Relaxed structures: amorphous Zn68Ga23W9 oxide

A learned potential made each cell by melting and quenching, and DFT then relaxed it at 0 K.

A cell of the glass, with its volume free (Ga10O57W4Zn30), relaxed in r2SCAN+rVV10:
101
Lattice="10.7878 0 0 0 10.7878 0 0 0 10.7878" pbc="T T T"
O 9.653 3.962 0.13
O 5.043 9.756 0.065
Zn 7.776 3.743 0.178
Ga 1.832 8.898 0.287
O 0.104 1.077 0.609
O 3.129 7.687 0.698
O 4.271 1.449 0.791
Zn 3.068 2.917 0.83
O 9.5 6.63 0.765
O 3.765 4.652 0.967
Zn 2.392 5.947 1.055
Ga 7.736 6.905 1.106
O 6.878 5.238 1.272
Zn 9.847 8.488 1.358
O 7.215 2.472 1.547
O 0.779 9.1 1.73
Ga 4.787 10.693 1.659
Zn 10.16 5.208 1.887
Ga 0.294 1.638 2.327
O 6.562 10.596 2.259
O 2.144 2.505 2.528
O 8.201 8.067 2.522
O 1.186 5.69 2.61
O 10.458 3.341 2.828
O 9.021 0.861 2.879
W 7.214 1.47 2.993
O 3.557 10.427 3.012
Zn 7.209 4.686 3.123
Zn 1.453 9.661 3.385
Ga 1.562 4.015 3.502
O 8.998 5.37 3.599
Zn 7.189 9.248 3.634
Zn 3.541 1.566 3.653
O 5.551 1.748 3.709
O 0.738 0.603 3.834
Zn 2.414 6.589 3.958
O 7.804 2.954 4.142
Zn 9.38 7.23 4.138
O 3.108 4.883 4.182
O 5.596 8.148 4.183
O 10.248 9.048 4.376
Ga 9.685 0.054 4.517
O 6.08 5.388 4.543
Zn 4.029 9.291 4.534
Ga 9.602 3.772 4.556
O 2.283 8.317 4.61
O 7.745 10.651 4.871
O 0.639 3.761 5.167
O 3.002 2.198 5.405
O 7.863 7.694 5.401
W 6.26 6.906 5.458
Zn 1.156 1.663 5.711
Zn 0.591 8.254 5.739
O 10.049 1.352 5.801
Zn 3.709 4.086 5.798
O 10.513 6.509 5.791
Zn 6.969 3.065 5.945
O 4.325 10.308 6.12
O 8.783 3.955 6.293
Zn 1.014 5.197 6.459
O 4.87 7.455 6.558
O 5.269 3.445 6.721
Zn 7.693 10.518 6.828
Zn 3.893 1.347 6.859
Zn 9.073 5.77 6.947
O 2.763 5.235 7.129
O 6.971 6.034 7.129
O 7.451 1.644 7.3
Zn 9.358 2.284 7.319
Ga 4.953 9.234 7.409
O 0.72 8.781 7.548
O 1.942 0.76 7.581
O 9.319 10.043 7.852
Zn 5.733 4.728 8.026
Zn 3.504 6.674 7.99
O 10.689 4.743 8.124
O 6.637 9.239 8.094
Ga 2.123 9.807 8.12
O 9.014 7.215 8.427
O 4.894 1.003 8.457
O 3.528 8.608 8.451
Zn 6.94 7.291 8.661
Ga 6.479 1.839 8.869
W 9.952 8.686 8.856
O 10.217 2.212 9.015
O 5.051 6.202 9.223
Zn 1.089 1.207 9.505
O 6.451 3.618 9.551
W 0.277 4.045 9.734
O 0.589 8.182 9.905
Zn 3.971 0.431 9.973
O 1.796 2.986 9.99
O 2.183 10.385 9.975
O 7.459 0.856 10.088
Zn 6.981 9.782 10.227
O 9.126 9.392 10.386
Zn 9.267 1.014 10.493
O 1.067 5.434 10.49
Zn 4.749 7.84 10.522
O 6.782 7.769 10.572
Zn 5.287 4.932 10.781

A cell of the glass, with its volume free (Ga10O57W4Zn30), relaxed in r2SCAN+rVV10:
101
Lattice="10.7412 0 0 0 10.7412 0 0 0 10.7412" pbc="T T T"
Ga 10.224 9.476 0.12
O 9.212 0.336 0.274
Zn 2.664 10.564 0.308
O 9.618 5.287 0.643
O 8.872 8.323 0.698
Ga 7.134 8.971 0.715
Zn 6.315 2.939 0.78
O 6.502 4.874 0.974
O 5.806 7.614 0.96
O 1.046 9.732 1.031
O 4.468 2.513 1.339
O 0.263 2.252 1.385
W 1.808 6.444 1.625
Ga 9.377 1.479 1.739
O 2.31 4.72 1.673
O 7.952 2.734 1.967
O 3.684 10.261 2.031
O 6.664 10.106 2.119
Zn 5.127 0.791 2.18
Zn 8.471 4.598 2.155
Ga 6.032 6.169 2.31
O 2.985 7.591 2.311
Zn 9.326 7.413 2.394
Zn 4.865 8.816 2.469
Zn 1.192 3.334 2.646
O 0.369 6.629 2.62
Zn 1.948 9.514 2.7
O 7.869 6.272 2.947
Zn 4.36 3.317 3.095
O 4.972 5.05 3.38
O 9.83 8.928 3.449
O 9.013 0.924 3.463
O 10.271 4.166 3.485
Zn 8.107 9.921 3.494
O 5.576 7.556 3.638
O 5.761 1.79 3.746
O 2.565 2.739 3.842
Ga 7.596 2.056 3.903
O 1.646 10.01 4.514
Zn 7.321 7.244 4.729
Zn 2.116 1.106 4.784
O 8.012 3.659 4.785
Zn 4.564 6.326 4.811
O 4.121 0.056 5.038
Ga 0.02 9.152 4.997
O 7.393 9.141 5.076
W 9.78 4.46 5.213
O 2.996 7.807 5.212
O 9.021 6.008 5.509
Zn 3.078 3.562 5.646
Ga 5.394 1.359 5.733
O 7.315 1.111 5.767
O 4.96 3.151 5.941
O 0.718 4.884 5.903
Zn 6.489 4.368 5.972
O 6.198 6.237 6.034
W 3.55 9.339 6.017
O 3.302 5.411 6.052
Ga 1.742 6.506 6.226
O 0.359 7.731 6.158
O 9.933 10.283 6.159
O 2.129 2.083 6.478
O 9.837 3.032 6.547
Ga 8.096 9.995 6.537
O 4.969 8.824 6.893
Ga 8.257 2.154 7.102
O 2.365 9.842 7.263
Zn 6.548 7.442 7.539
O 4.836 0.984 7.568
Zn 0.763 2.887 7.616
O 7.171 3.491 7.6
Zn 9.875 7.712 7.703
O 8.131 8.456 7.658
Zn 4.016 5.646 7.858
O 8.491 0.553 8.019
Zn 2.742 1.039 8.042
O 2.284 6.798 8.024
Zn 10.461 10.619 7.967
Zn 5.523 2.751 8.309
O 10.337 5.913 8.579
O 0.76 1.213 8.72
O 5.251 6.773 8.811
Zn 1.935 8.504 8.977
O 0.019 8.997 9.109
O 4.469 4.192 9.169
Zn 1.506 5.517 9.215
O 7.658 5.659 9.257
Zn 4.987 0.247 9.447
O 1.593 3.679 9.388
O 9.373 3.21 9.476
W 9.217 4.98 9.672
Zn 7.72 0.58 9.78
O 3.456 9.3 9.785
O 3.287 1.228 9.91
O 6.425 9.696 9.91
O 6.293 1.819 9.969
Zn 5.844 5.374 10.014
Zn 4.911 8.188 10.006
Zn 0.431 2.272 10.255
Zn 3.427 3.084 10.434
O 1.523 6.883 10.651

A cell of the glass, with its volume free (Ga10O56W4Zn29), relaxed in r2SCAN+rVV10:
99
Lattice="10.64 0 0 0 10.64 0 0 0 10.64" pbc="T T T"
Zn 0.064 3.832 0.224
O 6.485 4.307 0.343
O 0.262 7.502 0.327
O 3.743 0.56 0.439
Zn 2.136 1.714 0.376
Zn 5.183 2.162 0.4
O 9.341 2.231 0.549
Zn 6.76 10.229 0.597
O 2.441 6.071 0.867
Zn 1.311 9.297 0.934
Zn 3.677 7.572 1.375
O 6.572 1.378 1.545
O 4.041 3.421 1.477
O 5.35 6.571 1.464
O 10.483 4.874 1.858
Ga 0.83 6.419 1.852
O 10.287 10.238 1.853
Zn 5.418 4.597 1.985
Zn 8.203 1.961 2.227
O 8.215 7.965 2.236
O 1.612 1.847 2.298
O 5.542 9.553 2.289
O 2.52 8.783 2.406
Zn 6.305 7.846 2.587
Zn 3.257 2.484 2.949
Ga 0.272 0.96 3.069
O 0.104 7.76 3.068
W 9.322 9.027 3.116
Zn 3.807 10.027 3.182
O 6.79 4.629 3.272
O 8.215 10.482 3.345
Zn 6.191 0.432 3.442
O 2.092 5.898 3.403
O 9.638 2.292 3.52
Zn 10.269 4.179 3.596
O 4.226 1.224 4.04
Zn 1.66 8.482 4.292
O 0.34 10.2 4.266
O 6.753 2.096 4.389
O 3.787 3.914 4.37
O 8.937 5.337 4.539
O 6.306 7.043 4.471
W 7.1 5.438 4.818
W 2.559 5.183 4.946
O 8.901 8.562 4.967
O 3.317 9.291 5.004
Zn 8.465 2.224 5.132
Ga 5.178 2.694 5.101
O 0.995 4.132 5.103
O 5.886 9.886 5.282
O 3.559 6.529 5.58
O 0.892 7.005 5.627
Zn 4.826 8.151 5.559
O 6.11 4.325 5.845
Zn 9.61 6.825 5.758
Ga 7.581 9.695 5.841
Zn 4.05 0.1 6.096
O 8.67 0.529 6.137
Zn 10.393 10.365 6.072
Zn 0.545 3.059 6.639
O 9.337 3.187 6.591
O 4.6 1.958 6.723
O 7.936 6.099 6.697
O 3.008 4.54 6.985
O 1.14 9.653 7.068
O 5.262 7.238 7.256
Ga 1.004 7.856 7.284
O 1.758 1.881 7.376
O 7.536 8.997 7.53
Ga 3.871 6.105 7.72
Zn 8.668 1.667 7.822
Ga 3.216 2.886 7.832
Zn 8.531 4.549 7.795
Ga 6.972 7.302 7.843
O 9.995 7.648 8.146
O 3.714 10.242 8.094
O 2.319 7.003 8.158
Zn 5.791 2.112 8.344
Zn 1.265 0.327 8.462
O 7.464 2.958 8.495
O 9.842 0.483 8.636
Zn 9.006 9.273 8.747
O 4.265 2.915 9.308
O 9.478 4.719 9.528
O 4.394 5.721 9.476
O 7.453 6.691 9.503
O 5.815 0.596 9.578
Zn 9.504 6.651 9.831
W 4.323 9.975 9.767
Zn 1.918 7.07 9.947
O 1.7 3.319 10.082
O 5.593 8.747 10.101
Zn 8.044 3.507 10.326
O 1.019 0.202 10.391
Ga 5.983 6.006 10.37
O 2.988 8.752 10.388
Zn 3.239 4.432 10.545
O 8.483 9.832 10.533
Ga 9.782 0.501 10.589

A cell of the glass, with its volume free (Ga10O57W4Zn30), relaxed in r2SCAN+rVV10:
101
Lattice="10.7395 0 0 0 10.7395 0 0 0 10.7395" pbc="T T T"
O 7.061 1.744 0.141
Zn 2.851 2.975 0.172
Zn 4.695 8.14 0.242
O 7.485 4.728 0.321
Zn 7.872 6.534 0.713
O 4.251 1.633 0.811
Ga 0.003 3.525 0.797
O 9.675 7.374 0.784
Zn 6.639 10.677 0.83
O 8.093 9.503 1.007
O 0.144 9.997 1.115
Zn 7.703 3.217 1.405
O 1.622 2.899 1.671
O 0.165 5.231 1.695
O 4.167 7.434 1.926
O 9.527 2.792 2.009
O 2.577 10.46 2.229
O 1.21 7.851 2.28
Ga 5.102 1.733 2.447
Ga 10.217 6.797 2.551
W 0.983 9.579 2.65
O 5.66 10.694 2.59
Zn 8.189 8.82 2.735
Ga 2.191 1.481 2.754
O 6.479 2.81 2.822
O 8.23 6.811 2.824
Zn 1.327 4.46 3.094
O 2.768 5.574 3.327
O 5.613 5.575 3.31
O 0.619 0.873 3.483
W 4.179 6.623 3.508
O 3.665 2.167 3.566
O 10.002 9.261 3.556
Ga 10.099 2.234 3.662
Ga 7.286 5.897 4.133
Ga 5.609 9.801 4.177
O 10.707 6.687 4.362
O 4.565 8.249 4.404
O 7.353 9.253 4.444
O 0.465 3.513 4.535
Zn 7.282 2.854 4.556
O 1.606 9.322 4.622
O 8.747 1.593 4.695
O 8.307 4.512 4.721
Zn 8.923 10.501 4.796
Zn 4.372 1.845 5.328
Zn 9.995 5.216 5.44
Ga 0.202 8.307 5.365
O 4.94 10.734 5.608
O 3.822 6.078 5.657
O 6.527 6.563 5.693
O 5.798 3.013 5.818
Zn 2.817 10.137 5.896
Zn 7.8 8.127 6.12
Zn 1.407 2.92 6.158
O 9.537 9.326 6.214
O 2.686 1.353 6.304
Zn 4.915 7.678 6.418
Zn 4.804 4.602 6.523
Zn 2.122 6.035 6.605
O 8.99 6.588 6.653
O 0.964 7.584 6.922
O 0.551 4.763 6.989
Zn 7.562 5.443 7.088
O 3.479 8.793 7.178
O 6.351 8.778 7.341
O 3.129 3.768 7.364
Zn 5.906 10.667 7.44
Zn 6.8 2.621 7.498
O 8.729 3.616 7.549
O 7.667 0.87 7.875
O 0.509 2.361 7.858
Zn 9.053 10.154 7.882
Ga 3.301 1.996 7.961
O 6.171 4.557 8.01
O 1.397 9.991 8.013
Zn 9.986 7.289 8.142
O 5.063 1.536 8.314
W 10.267 3.918 8.412
O 2.877 6.628 8.474
W 2.176 8.437 8.541
Zn 0.769 0.807 9.042
Zn 2.915 4.837 9.061
O 8.711 8.532 9.07
O 9.85 5.543 9.168
Zn 6.765 8.507 9.23
O 0.652 7.859 9.546
O 9.856 0.059 9.574
O 2.541 1.413 9.569
Zn 8.49 1.42 9.687
Zn 5.993 5.132 9.908
O 9.819 2.913 9.999
O 1.224 4.319 10.029
Zn 5.451 2.4 10.083
O 3.048 8.957 10.075
O 4.325 4.046 10.16
O 5.503 9.814 10.25
Zn 3.775 0.046 10.448
O 6.19 7.042 10.377
Zn 0.382 6.226 10.613
Ga 9.608 9.154 10.673

A cell of the glass, with its volume free (Ga10O57W4Zn30), relaxed in r2SCAN+rVV10:
101
Lattice="10.5805 0 0 0 10.5805 0 0 0 10.5805" pbc="T T T"
O 8.977 8.351 0.073
Zn 4.664 6.172 0.351
Zn 0.713 0.358 0.462
O 1.603 9.057 0.474
O 2.627 4.218 0.583
O 8.333 5.299 0.633
O 0.4 6.047 0.746
Zn 8.639 10.184 0.747
O 4.315 1.777 0.827
Zn 7.688 7.153 0.873
Zn 0.024 7.953 1.01
Zn 5.906 0.794 1.114
O 4.786 9.356 1.097
O 10.567 3.285 1.157
Ga 4.071 3.464 1.413
Zn 7.196 3.886 1.485
Ga 2.022 5.63 1.537
Ga 3.111 8.749 1.499
O 5.45 4.747 1.717
Ga 9.83 4.855 1.721
O 3.35 6.9 1.688
O 10.317 0.198 2.076
O 7.326 10.444 2.089
Zn 9.841 2.001 2.39
Zn 6.096 9.007 2.599
O 7.105 7.379 2.722
O 8.083 2.767 2.753
O 10.179 7.955 2.883
O 3.518 3.552 3.213
O 1.404 4.987 3.196
Zn 5.97 5.936 3.246
O 2.601 9.362 3.212
O 5.467 1.439 3.387
O 9.237 5.197 3.425
Zn 0.56 9.579 3.383
Zn 3.897 0.422 3.621
Zn 7.316 0.825 3.744
Zn 0.175 6.384 4.022
Zn 8.537 8.03 4
O 0.081 2.806 4.091
W 1.824 3.34 4.106
O 4.871 9.245 4.089
O 2.343 1.505 4.152
Zn 5.201 3.153 4.179
Ga 8.381 3.759 4.383
O 6.593 4.527 4.448
O 4.528 6.579 4.454
O 1.835 7.34 4.588
W 3.506 8.044 4.624
O 7.777 9.615 4.841
O 7.949 1.931 5.245
O 0.338 9.919 5.255
O 9.788 7.257 5.498
Zn 1.348 0.866 5.755
O 2.165 3.811 5.756
Zn 9.188 0.092 5.882
O 5.11 3.063 6.149
O 8.988 4.376 6.127
Zn 5.864 5.382 6.078
O 7.091 6.997 6.095
Zn 0.709 8.243 6.325
O 3.393 8.62 6.306
Ga 6.461 1.796 6.378
O 5.814 0.103 6.491
Ga 8.743 6.196 6.533
Ga 6.895 9.042 6.487
O 10.289 1.512 6.9
O 4.198 5.748 7.011
O 2.641 0.952 7.145
Zn 3.401 2.716 7.101
O 1.37 6.418 7.211
Zn 4.114 10.229 7.242
Ga 9.34 3.027 7.384
O 8.405 9.714 7.466
O 7.553 2.304 7.895
O 6.792 4.835 7.971
W 2.757 5.699 8.026
O 5.881 8.441 7.97
O 0.732 9.11 8.114
O 8.834 6.728 8.333
Zn 0.639 0.561 8.361
O 2.428 3.974 8.428
Zn 6.753 6.797 8.462
O 4.872 2.136 8.568
Zn 7.972 0.552 8.794
O 10.141 3.79 8.84
Zn 9.464 8.657 8.761
W 6.061 3.449 8.999
Zn 2.249 8.667 9.181
O 3.834 9.817 9.171
Zn 9.344 5.325 9.538
O 3.03 6.81 9.453
O 4.896 4.58 9.733
Ga 5.518 9.089 9.743
O 9.668 0.328 9.78
Zn 3.566 1.101 9.761
O 1.679 1.43 9.826
O 6.665 10.508 10.046
Zn 1.08 3.292 10.067
O 6.085 7.303 10.304
O 6.955 2.872 10.424

A cell of the glass, with its volume free (Ga10O57W4Zn30), relaxed in r2SCAN+rVV10:
101
Lattice="10.8405 0 0 0 10.8405 0 0 0 10.8405" pbc="T T T"
Zn 2.567 1.578 0.048
O 4.508 1.866 0.006
O 1.283 8.158 0.204
Zn 7.628 8.988 0.316
Zn 4.831 0.053 0.681
O 10.244 4.556 0.766
O 7.461 2.333 0.898
Zn 10.21 8.07 0.893
O 9.265 9.805 0.95
Zn 10.788 0.106 1.156
Zn 5.64 2.832 1.236
Ga 5.786 6.094 1.317
O 4.462 7.495 1.3
O 6.467 10.248 1.339
O 2.154 2.759 1.538
W 1.079 4.271 1.495
Zn 2.558 7.495 1.572
Zn 8.132 0.563 1.721
O 7.06 7.409 1.717
O 9.9 1.809 1.838
Zn 8.785 3.464 1.771
O 1.935 5.695 2.002
O 3.505 0.127 2.132
O 5.441 4.546 2.133
Zn 5.652 8.752 2.352
O 10.04 7.286 2.587
O 0.875 0.244 2.859
Zn 3.476 1.946 2.878
O 0.322 3.764 3.145
Zn 8.263 6.806 3.124
O 5.381 2.081 3.15
O 8.268 4.658 3.175
O 1.947 8.363 3.185
Ga 2.401 10.129 3.338
Ga 0.114 1.838 3.402
O 7.852 0.527 3.629
Zn 6.343 4.004 3.712
Ga 6.059 0.49 3.936
Ga 0.312 7.863 3.939
O 5.367 9.556 4.064
Zn 9.879 4.868 4.233
O 2.251 2.426 4.323
O 0.222 6.255 4.829
O 7.545 7.15 4.866
O 10.589 9.273 4.994
O 10.403 1.586 5.137
O 2.589 10.544 5.113
O 3.734 4.642 5.166
Zn 6.05 8.198 5.242
Zn 8.635 0.669 5.307
O 6.459 4.291 5.547
Zn 0.836 0.086 5.683
O 5.861 0.913 5.724
W 2.724 3.345 5.809
Zn 4.145 0.191 6.062
Zn 7.808 5.659 6.05
O 9.511 4.752 6.237
O 4.629 7.212 6.247
Zn 6.372 2.612 6.521
O 1.047 3.594 6.575
Zn 5.067 5.283 6.577
O 1.849 7.006 6.621
Ga 9.794 9.219 6.647
O 3.683 2.118 6.683
Ga 0.014 6.094 6.658
O 8.069 9.929 6.726
O 8.227 1.931 6.845
Zn 9.916 2.904 6.771
O 4.053 9.543 7.348
O 9.828 7.56 7.429
W 3.235 7.836 7.376
O 10.786 10.627 7.362
O 2.927 4.525 7.693
O 6.982 6.227 7.734
Ga 7.77 0.472 7.946
O 5.566 3.764 8.04
O 1.764 8.748 8.44
O 0.383 5.518 8.489
O 6.057 0.866 8.565
Zn 8.069 7.574 8.597
O 0 2.777 8.68
W 1.566 3.855 8.696
O 3.736 6.969 8.828
Zn 5.34 9.975 8.787
Zn 4.652 2.289 8.896
Zn 10.757 0.776 8.969
Ga 6.633 4.929 9.004
O 2.581 2.343 9.061
Zn 0.356 7.536 9.098
O 8.852 0.667 9.435
O 8.221 4.147 9.477
O 6.662 8.66 9.491
Zn 9.672 5.301 9.857
Zn 8.243 2.345 9.987
O 9.453 7.246 10.071
Ga 2.16 9.496 10.077
Zn 5.007 7.673 10.151
O 3.99 9.632 10.242
O 1.2 0.238 10.443
O 1.699 4.433 10.443
O 5.813 5.829 10.354
